Relaxed point defects in SrPr4Sn15 (P4/mmm)

Each is one defect in a periodic cell, named by the atoms that it adds and removes. Nearby atoms may have rearranged, and its site needn't be the most stable one. Unless it was free, the lattice is the bulk crystal's, which may come from another functional.

One interstitial Co atom (CoPr16Sn60Sr4, net moment 1 μB), relaxed in r2SCAN with the lattice free:
81
Lattice="9.5711 0 0 0 9.5711 0 -14.3566 -14.3567 24.1676" pbc="T T T"
Sr 0.039 0.037 0.01
Sr 4.746 0.037 0.01
Sr 0.039 4.744 0.01
Sr 4.746 4.744 0.01
Sn 7.178 7.176 0.35
Co 2.392 2.39 1.634
Sn 2.392 -0.097 2.525
Sn 7.178 0.045 2.526
Sn -0.095 2.39 2.525
Sn 4.88 2.39 2.525
Sn 7.178 4.735 2.526
Sn 2.392 4.877 2.525
Sn 0.047 7.176 2.526
Sn 4.738 7.176 2.526
Sn 2.392 2.39 4.652
Sn -2.393 -2.395 4.956
Pr -0.018 -0.02 5.016
Pr 4.802 -0.02 5.016
Pr -0.018 4.8 5.016
Pr 4.802 4.8 5.016
Sn 2.392 -2.395 5.101
Sn -2.393 2.39 5.101
Sn 0.013 -2.395 7.399
Sn 4.772 -2.395 7.399
Sn -2.393 0.011 7.399
Sn 2.392 -0.022 7.377
Sn -0.02 2.39 7.377
Sn 4.804 2.39 7.377
Sn -2.393 4.77 7.399
Sn 2.392 4.802 7.377
Sn 2.392 -2.395 9.713
Sn -2.393 2.39 9.713
Pr -4.786 -4.789 9.766
Pr 0 -4.789 9.766
Sn -2.393 -2.395 9.811
Pr -4.786 -0.002 9.766
Pr 0 -0.002 9.766
Sn 2.392 2.39 9.768
Sn -4.789 -7.181 12.118
Sn 0.003 -7.181 12.118
Sn -7.179 -4.791 12.118
Sn -2.393 -4.792 12.117
Sn -4.79 -2.395 12.117
Sn 0.004 -2.395 12.117
Sn -7.179 0.001 12.118
Sn -2.393 0.002 12.117
Sn -7.179 -7.181 14.392
Sn -2.393 -2.395 14.409
Sn -2.393 -7.181 14.453
Pr -4.781 -4.783 14.478
Pr -0.005 -4.783 14.478
Sn -7.179 -2.395 14.453
Pr -4.781 -0.008 14.478
Pr -0.005 -0.008 14.478
Sn -7.179 -9.591 16.822
Sn -9.589 -7.181 16.822
Sn -4.769 -7.181 16.822
Sn -7.179 -4.771 16.822
Sn -2.393 -9.59 16.85
Sn -2.393 -4.771 16.85
Sn -9.588 -2.395 16.85
Sn -4.769 -2.395 16.85
Sn -2.393 -7.181 19.087
Sn -7.179 -2.395 19.087
Pr -9.538 -9.541 19.217
Pr -4.819 -9.541 19.217
Sn -7.179 -7.181 19.201
Pr -9.538 -4.821 19.217
Pr -4.819 -4.821 19.217
Sn -2.393 -2.395 19.246
Sn -9.411 -11.966 21.577
Sn -4.946 -11.966 21.577
Sn -11.964 -9.414 21.578
Sn -11.964 -4.948 21.578
Sn -7.179 -9.535 21.71
Sn -9.533 -7.181 21.71
Sn -4.824 -7.181 21.71
Sn -7.179 -4.826 21.71
Sn -11.964 -11.966 23.282
Sn -7.179 -11.966 24.084
Sn -11.964 -7.181 24.084

One interstitial C atom (CPr16Sn60Sr4), relaxed in r2SCAN with the lattice free:
81
Lattice="9.6403 0 0 0 9.6026 0 -14.4604 -14.4039 23.9331" pbc="T T T"
Sr 0.038 0.003 0.02
Sr 4.795 0.003 0.02
Sr 0.007 4.804 0.022
Sr 4.826 4.804 0.022
Sn 7.237 0.003 2.391
Sn 2.417 4.804 2.446
Sn 0.043 2.409 2.462
Sn 4.79 2.409 2.462
Sn 7.237 4.804 2.469
Sn 0.043 7.199 2.462
Sn 4.79 7.199 2.462
Sn 2.417 0.003 2.553
Sn -2.403 -2.476 4.731
Sn -2.403 2.481 4.731
Sn 2.417 -2.378 4.781
Sn 2.417 2.384 4.781
Pr -0.155 0.003 4.91
C 2.417 0.003 4.916
Pr 4.988 0.003 4.91
Pr 0.032 4.804 4.927
Pr 4.802 4.804 4.927
Sn 2.417 0.003 7.213
Sn -2.403 4.804 7.232
Sn -0.003 -2.406 7.288
Sn 4.837 -2.406 7.288
Sn -0.003 2.411 7.288
Sn 4.837 2.411 7.288
Sn 2.417 4.804 7.338
Sn -2.403 0.003 7.362
Sn 2.417 -2.474 9.616
Sn -2.403 -2.327 9.579
Sn -2.403 2.332 9.579
Sn 2.417 2.479 9.616
Pr -4.719 -4.799 9.651
Pr -0.088 -4.799 9.651
Pr -4.902 0.003 9.654
Pr 0.095 0.003 9.654
Sn -4.813 -7.207 11.995
Sn 0.006 -7.207 11.995
Sn -2.403 -4.799 12.035
Sn 2.417 -4.799 11.953
Sn -4.813 -2.39 11.995
Sn 0.006 -2.39 11.995
Sn -2.403 0.003 11.951
Sn -7.224 0.003 12.061
Sn -7.224 -7.218 14.261
Sn -2.403 -7.194 14.276
Pr -4.831 -4.799 14.344
Pr 0.024 -4.799 14.344
Sn -7.224 -2.379 14.261
Sn -2.403 -2.404 14.276
Pr -4.774 0.003 14.376
Pr -0.033 0.003 14.376
Sn -7.224 -9.6 16.675
Sn -2.403 -9.6 16.721
Sn -9.636 -7.198 16.691
Sn -4.811 -7.198 16.691
Sn -7.224 -4.799 16.688
Sn -2.403 -4.799 16.685
Sn -9.636 -2.399 16.691
Sn -4.811 -2.399 16.691
Sn -7.224 -7.185 18.929
Sn -2.403 -7.204 18.938
Sn -7.224 -2.413 18.929
Sn -2.403 -2.394 18.938
Pr -9.619 -4.799 19.041
Pr -4.828 -4.799 19.041
Pr -9.597 -9.6 19.067
Pr -4.85 -9.6 19.067
Sn -9.608 -12.007 21.45
Sn -4.839 -12.007 21.45
Sn -12.044 -9.6 21.423
Sn -9.608 -7.193 21.45
Sn -4.839 -7.193 21.45
Sn -12.044 -4.799 21.407
Sn -7.224 -9.6 21.471
Sn -7.224 -4.799 21.464
Sn -12.044 -11.983 23.573
Sn -12.044 -7.217 23.573
Sn -7.224 -12.025 23.746
Sn -7.224 -7.175 23.746

One interstitial Cl atom (ClPr16Sn60Sr4), relaxed in r2SCAN with the lattice free:
81
Lattice="9.5355 0 -0.0001 0 9.5355 0.0003 -14.3028 -14.3038 24.8472" pbc="T T T"
Sn 2.373 0.144 2.52
Sn 7.141 0.669 2.537
Sn 0.122 2.395 2.52
Sn 4.624 2.395 2.52
Sn 7.141 4.121 2.537
Sn 2.373 4.646 2.52
Sn 0.647 7.163 2.537
Sn 4.099 7.163 2.537
Sn 7.141 7.163 3.119
Sn 2.373 -2.373 5.132
Sn -2.395 2.395 5.132
Sn 2.373 2.395 5.088
Pr 0.002 0.024 5.237
Pr 4.745 0.024 5.237
Pr 0.002 4.767 5.237
Pr 4.745 4.767 5.237
Sn -2.395 -2.373 5.963
Sn 2.373 0.089 7.617
Sn 0.067 2.395 7.617
Sn 4.679 2.395 7.617
Sn 2.373 4.701 7.617
Sn 0.135 -2.373 7.669
Sn 4.612 -2.373 7.669
Sn -2.395 0.156 7.669
Sn -2.395 4.633 7.669
Sn 2.373 2.395 9.949
Pr -4.769 -4.748 10.029
Pr -0.02 -4.748 10.029
Sn -2.395 -2.373 9.994
Pr -4.769 0.002 10.029
Pr -0.02 0.002 10.029
Sn 2.373 -2.373 10.162
Sn -2.394 2.395 10.162
Sn -4.764 -7.141 12.413
Sn -0.025 -7.141 12.413
Sn -2.394 -4.76 12.429
Sn 2.373 -4.743 12.413
Sn -4.782 -2.373 12.429
Sn -0.007 -2.373 12.429
Sn -2.394 0.014 12.429
Sn 2.373 -0.003 12.413
Sn -2.394 -7.141 14.705
Sn -7.162 -2.373 14.705
Sn -7.162 -7.141 14.812
Pr -4.791 -4.769 14.81
Pr 0.002 -4.769 14.81
Pr -4.791 0.024 14.81
Pr 0.002 0.024 14.81
Sn -2.394 -2.373 14.883
Sn -7.162 -9.493 17.204
Sn -2.394 -9.527 17.172
Sn -9.515 -7.141 17.204
Sn -4.809 -7.141 17.204
Sn -7.162 -4.788 17.204
Sn -2.394 -4.755 17.172
Sn -9.548 -2.373 17.172
Sn -4.776 -2.373 17.172
Sn -2.394 -2.373 19.404
Sn -7.162 -7.141 19.543
Pr -9.569 -9.548 19.569
Pr -4.755 -9.548 19.569
Sn -2.394 -7.141 19.647
Pr -9.569 -4.734 19.569
Pr -4.755 -4.734 19.569
Sn -7.162 -2.373 19.647
Sn -7.162 -9.566 21.944
Sn -9.587 -7.141 21.944
Sn -4.737 -7.141 21.944
Sn -7.162 -4.716 21.944
Sn -9.595 -11.909 22.108
Sn -4.73 -11.909 22.108
Sn -11.93 -9.573 22.108
Sn -11.93 -4.708 22.108
Sn -7.162 -11.909 24.064
Sn -11.93 -7.141 24.064
Sn -11.93 -11.909 24.497
Sr -9.352 -9.331 24.72
Sr -4.972 -9.331 24.72
Sr -9.352 -4.951 24.721
Sr -4.972 -4.951 24.721
Cl -7.162 -7.141 24.791
